Relaxed structures: F-43m NbFeSb(110) on P21/m TiS3(10-1)

4 cells of NbFeSb(110) on 3 of TiS3(10-1), with [1-11] along [111]; the film is strained by −0.3% and −1.1% in the plane and +0.6% along its normal. The learned potential PET-MAD placed the film on the substrate, for up to three pairs of terminations. DFT then relaxed up to 6 Å on each side of the interface, with the rest of the substrate held and the rest of the film rigid, and the same atoms of each slab alone.

The interface (44 Fe, 44 Nb, 90 S, 44 Sb and 30 Ti atoms), relaxed in r2SCAN+rVV10:
252
Lattice="3.4028 9.5479 0 -10.2085 0 0 0 0 60.48" pbc="T T F"
S -5.953 6.166 7.751
S -2.551 6.166 7.751
S 0.852 6.166 7.751
S -5.958 2.989 7.932
S -2.555 2.989 7.932
S 0.847 2.989 7.932
S -4.253 8.893 8.071
S -0.85 8.893 8.071
S 2.553 8.893 8.071
Ti -7.657 4.705 8.6
Ti -4.254 4.705 8.6
Ti -0.851 4.705 8.6
Ti -5.956 7.973 9.623
Ti -2.553 7.973 9.623
Ti 0.85 7.973 9.623
S -7.655 0.204 9.92
S -4.253 0.204 9.92
S -0.85 0.204 9.92
S -5.954 3.477 9.928
S -2.551 3.477 9.928
S 0.852 3.477 9.928
S -7.655 6.388 10.42
S -4.252 6.388 10.42
S -0.849 6.388 10.42
S -5.955 8.185 12.288
S -2.552 8.185 12.288
S 0.851 8.185 12.288
S -7.656 1.445 12.676
S -4.253 1.445 12.676
S -0.851 1.445 12.676
S -5.955 4.786 12.665
S -2.552 4.786 12.665
S 0.851 4.786 12.665
Ti -7.656 6.562 13.003
Ti -4.254 6.562 13.003
Ti -0.851 6.562 13.003
Ti -9.358 0.463 14.206
Ti -5.955 0.463 14.206
Ti -2.552 0.463 14.206
S -7.656 2.239 14.543
S -4.253 2.239 14.543
S -0.851 2.239 14.543
S -5.955 5.58 14.533
S -2.552 5.58 14.533
S 0.851 5.58 14.533
S -4.254 8.388 14.92
S -0.851 8.388 14.92
S 2.552 8.388 14.92
S -9.358 0.649 16.853
S -5.955 0.649 16.853
S -2.552 0.649 16.853
S -7.656 3.457 17.24
S -4.253 3.457 17.24
S -0.851 3.457 17.24
S -5.955 6.798 17.23
S -2.552 6.798 17.23
S 0.851 6.798 17.23
Ti -4.253 8.574 17.567
Ti -0.851 8.574 17.567
Ti 2.552 8.574 17.567
Ti -5.955 2.474 18.77
Ti -2.552 2.474 18.77
Ti 0.851 2.474 18.77
S -7.656 4.25 19.108
S -4.254 4.25 19.108
S -0.851 4.25 19.108
S -5.955 7.592 19.097
S -2.552 7.592 19.097
S 0.851 7.592 19.097
S -7.656 0.852 19.484
S -4.253 0.852 19.484
S -0.851 0.852 19.484
S -5.955 2.661 21.417
S -2.552 2.661 21.417
S 0.851 2.661 21.417
S -7.656 5.469 21.804
S -4.254 5.469 21.804
S -0.851 5.469 21.804
S -5.955 8.81 21.794
S -2.552 8.81 21.794
S 0.851 8.81 21.794
Ti -7.656 1.038 22.131
Ti -4.253 1.038 22.131
Ti -0.851 1.038 22.131
Ti -5.955 4.486 23.334
Ti -2.552 4.486 23.334
Ti 0.851 4.486 23.334
S -9.358 0.056 23.662
S -5.955 0.056 23.662
S -2.552 0.056 23.662
S -7.656 6.262 23.672
S -4.253 6.262 23.672
S -0.851 6.262 23.672
S -7.654 2.811 23.981
S -4.258 2.84 24.067
S -0.853 2.847 24.055
S -2.514 4.668 25.819
S -6.041 4.711 25.916
S 0.888 4.74 26.022
S -9.427 1.229 26.326
Ti -7.699 3.003 26.384
S -0.878 7.459 26.405
Ti -4.284 3.119 26.624
Ti -0.787 3.074 26.65
S -4.223 7.676 26.744
S 2.502 7.531 26.873
S -5.977 1.593 27.012
S -2.547 1.658 27.154
Ti -2.57 6.156 27.625
Ti -5.822 6.472 27.653
S -9.23 2.141 28.134
Ti 0.708 6.617 28.084
S -1.28 8.102 28.309
S -4.341 4.735 28.48
S -0.945 4.773 28.706
S -8.208 5.041 29.408
S 1.575 8.289 29.647
S -5.672 7.559 29.866
S -6.17 0.598 30.191
S -2.8 2.888 30.274
Nb -7.575 6.625 31.236
Nb -0.906 4.105 31.326
Fe -8.595 4.084 31.362
Sb -9.428 1.683 31.511
Nb -4.501 1.777 31.532
Sb -2.598 6.445 31.535
Nb -4.37 8.864 31.545
Sb -6.014 4.121 31.585
Fe -1.73 1.695 31.663
Fe -5.108 6.435 31.681
Fe -1.841 8.844 31.661
Sb 0.624 8.982 31.77
Sb 0.872 5.22 33.501
Fe -8.532 0.45 33.641
Nb -7.688 2.816 33.618
Fe -5.138 2.8 33.64
Fe -1.69 5.207 33.614
Fe 1.668 7.627 33.586
Sb -5.995 0.415 33.742
Nb -0.837 0.455 33.658
Sb -2.563 2.834 33.693
Nb -4.258 5.216 33.654
Nb -0.905 7.543 33.673
Sb -6.006 7.582 33.679
Fe -8.53 4.037 35.696
Sb -5.978 4.01 35.746
Nb -0.841 4.034 35.719
Nb -7.699 6.395 35.727
Sb 0.835 8.778 35.739
Sb -9.373 1.634 35.758
Nb -4.262 1.622 35.773
Fe -1.719 1.634 35.761
Fe -5.131 6.41 35.759
Sb -2.578 6.378 35.761
Nb -4.291 8.774 35.773
Fe -1.723 8.774 35.777
Sb -5.975 0.426 37.85
Nb -0.871 0.432 37.849
Nb -7.676 2.82 37.849
Sb -2.572 2.813 37.85
Nb -4.273 5.207 37.849
Sb 0.831 5.2 37.85
Sb -5.975 7.587 37.85
Nb -0.871 7.593 37.849
Fe -8.527 0.435 37.85
Fe -5.124 2.822 37.85
Fe -1.721 5.209 37.85
Fe 1.682 7.596 37.85
Sb -9.378 1.619 39.952
Nb -4.273 1.626 39.952
Fe -1.721 1.629 39.953
Fe -8.527 4.016 39.953
Sb -5.975 4.006 39.952
Nb -0.87 4.013 39.952
Nb -7.676 6.4 39.952
Fe -5.124 6.403 39.953
Sb -2.572 6.393 39.952
Nb -4.273 8.787 39.952
Fe -1.721 8.79 39.953
Sb 0.831 8.78 39.952
Fe -8.527 0.435 42.055
Sb -5.975 0.426 42.055
Nb -0.871 0.432 42.054
Nb -7.676 2.82 42.054
Fe -5.124 2.822 42.055
Sb -2.572 2.813 42.055
Nb -4.273 5.207 42.054
Fe -1.721 5.209 42.055
Sb 0.831 5.2 42.055
Sb -5.975 7.587 42.055
Nb -0.871 7.593 42.054
Fe 1.682 7.596 42.055
Sb -9.378 1.619 44.158
Nb -4.273 1.626 44.157
Fe -1.721 1.629 44.158
Fe -8.527 4.016 44.158
Sb -5.975 4.006 44.158
Nb -0.87 4.013 44.157
Nb -7.676 6.4 44.157
Fe -5.124 6.403 44.158
Sb -2.572 6.393 44.158
Nb -4.273 8.787 44.157
Fe -1.721 8.79 44.158
Sb 0.831 8.78 44.158
Fe -8.527 0.435 46.26
Sb -5.975 0.426 46.26
Nb -0.871 0.432 46.26
Nb -7.676 2.82 46.26
Fe -5.124 2.822 46.26
Sb -2.572 2.813 46.26
Nb -4.273 5.207 46.26
Fe -1.721 5.209 46.26
Sb 0.831 5.2 46.26
Sb -5.975 7.587 46.26
Nb -0.871 7.593 46.26
Fe 1.682 7.596 46.26
Nb -4.268 1.614 48.333
Fe -1.714 1.621 48.327
Fe -8.52 4.008 48.327
Nb -0.865 4.001 48.333
Nb -7.671 6.388 48.333
Fe -5.117 6.395 48.327
Nb -4.268 8.775 48.333
Fe -1.714 8.782 48.327
Sb -9.37 1.61 48.392
Sb -5.967 3.997 48.392
Sb -2.564 6.384 48.392
Sb 0.838 8.771 48.392
Sb -5.978 0.425 50.402
Sb -2.575 2.812 50.402
Sb 0.828 5.199 50.402
Sb -5.978 7.586 50.402
Fe -8.499 0.395 50.472
Nb -0.869 0.428 50.538
Nb -7.674 2.815 50.538
Fe -5.096 2.781 50.472
Nb -4.271 5.202 50.538
Fe -1.693 5.168 50.472
Nb -0.868 7.589 50.538
Fe 1.71 7.555 50.472
Fe -1.723 1.631 52.395
Fe -8.529 4.018 52.395
Fe -5.126 6.405 52.395
Fe -1.723 8.792 52.395
Nb -4.247 1.583 52.453
Nb -0.844 3.97 52.453
Nb -7.65 6.357 52.453
Nb -4.247 8.744 52.453
Sb -9.334 1.556 52.746
Sb -5.931 3.943 52.746
Sb -2.528 6.33 52.746
Sb 0.875 8.717 52.746

The strained slab of F-43m NbFeSb(110) alone (44 Fe, 44 Nb and 44 Sb atoms), relaxed in r2SCAN+rVV10:
132
Lattice="3.4028 9.5479 0 -10.2085 0 0 0 0 34.56" pbc="T T F"
Sb -9.38 1.648 6.593
Sb -5.977 4.035 6.593
Sb -2.574 6.422 6.593
Sb 0.829 8.809 6.593
Nb -4.311 1.703 6.9
Fe -1.778 1.737 6.935
Fe -8.584 4.124 6.934
Nb -0.908 4.09 6.9
Nb -7.714 6.477 6.9
Fe -5.181 6.511 6.935
Nb -4.311 8.864 6.9
Fe -1.778 8.898 6.934
Fe -8.551 0.502 8.835
Nb -0.941 0.564 8.799
Fe -5.148 2.888 8.835
Nb -7.746 2.951 8.799
Nb -4.343 5.338 8.799
Fe -1.745 5.276 8.835
Nb -0.941 7.725 8.799
Fe 1.657 7.662 8.835
Sb -6.041 0.548 8.938
Sb -2.638 2.936 8.938
Sb 0.765 5.322 8.938
Sb -6.041 7.709 8.938
Sb -9.415 1.704 10.949
Sb -6.012 4.091 10.949
Sb -2.609 6.478 10.949
Sb 0.794 8.865 10.949
Nb -4.311 1.709 10.997
Fe -1.765 1.724 10.99
Fe -8.571 4.111 10.99
Nb -0.908 4.096 10.997
Nb -7.714 6.483 10.997
Fe -5.168 6.498 10.99
Nb -4.311 8.87 10.997
Fe -1.765 8.884 10.99
Fe -8.57 0.528 13.076
Sb -6.018 0.518 13.075
Nb -0.914 0.525 13.075
Nb -7.719 2.912 13.075
Fe -5.167 2.915 13.076
Sb -2.615 2.905 13.075
Nb -4.316 5.299 13.075
Fe -1.764 5.302 13.076
Sb 0.787 5.292 13.075
Sb -6.018 7.679 13.075
Nb -0.914 7.686 13.075
Fe 1.639 7.689 13.076
Sb -9.421 1.712 15.178
Nb -4.316 1.718 15.178
Fe -1.764 1.721 15.178
Fe -8.57 4.108 15.178
Sb -6.018 4.099 15.178
Nb -0.914 4.106 15.178
Nb -7.719 6.492 15.178
Fe -5.167 6.495 15.178
Sb -2.615 6.486 15.178
Nb -4.316 8.879 15.178
Fe -1.764 8.882 15.178
Sb 0.787 8.873 15.178
Fe -8.57 0.528 17.281
Sb -6.018 0.518 17.281
Nb -0.914 0.525 17.28
Nb -7.719 2.912 17.28
Fe -5.167 2.915 17.281
Sb -2.615 2.905 17.281
Nb -4.316 5.299 17.28
Fe -1.764 5.302 17.281
Sb 0.787 5.292 17.281
Sb -6.018 7.679 17.281
Nb -0.914 7.686 17.28
Fe 1.639 7.689 17.281
Sb -9.421 1.712 19.383
Nb -4.316 1.718 19.383
Fe -1.764 1.721 19.383
Fe -8.57 4.108 19.383
Sb -6.018 4.099 19.383
Nb -0.914 4.106 19.383
Nb -7.719 6.492 19.383
Fe -5.167 6.495 19.383
Sb -2.615 6.486 19.383
Nb -4.316 8.879 19.383
Fe -1.764 8.882 19.383
Sb 0.787 8.873 19.383
Fe -8.57 0.528 21.486
Sb -6.018 0.518 21.486
Nb -0.914 0.525 21.485
Nb -7.719 2.912 21.485
Fe -5.167 2.915 21.486
Sb -2.615 2.905 21.486
Nb -4.316 5.299 21.485
Fe -1.764 5.302 21.486
Sb 0.787 5.292 21.486
Sb -6.018 7.679 21.486
Nb -0.914 7.686 21.485
Fe 1.639 7.689 21.486
Sb -9.413 1.702 23.617
Nb -4.311 1.706 23.559
Fe -1.758 1.714 23.553
Fe -8.563 4.1 23.553
Sb -6.011 4.089 23.617
Nb -0.909 4.093 23.559
Nb -7.714 6.48 23.559
Fe -5.161 6.487 23.553
Sb -2.608 6.476 23.617
Nb -4.311 8.867 23.559
Fe -1.758 8.874 23.553
Sb 0.795 8.863 23.617
Sb -6.021 0.517 25.627
Sb -2.618 2.904 25.627
Sb 0.785 5.291 25.627
Sb -6.021 7.678 25.627
Fe -8.542 0.487 25.697
Fe -5.139 2.874 25.697
Fe -1.736 5.261 25.697
Fe 1.666 7.648 25.697
Nb -0.912 0.52 25.764
Nb -7.717 2.907 25.764
Nb -4.315 5.294 25.764
Nb -0.912 7.681 25.764
Fe -1.766 1.724 27.621
Fe -8.572 4.111 27.621
Fe -5.169 6.498 27.621
Fe -1.766 8.885 27.621
Nb -4.29 1.675 27.679
Nb -0.888 4.062 27.679
Nb -7.693 6.449 27.679
Nb -4.29 8.836 27.679
Sb -9.377 1.648 27.972
Sb -5.974 4.035 27.972
Sb -2.571 6.422 27.972
Sb 0.832 8.809 27.972
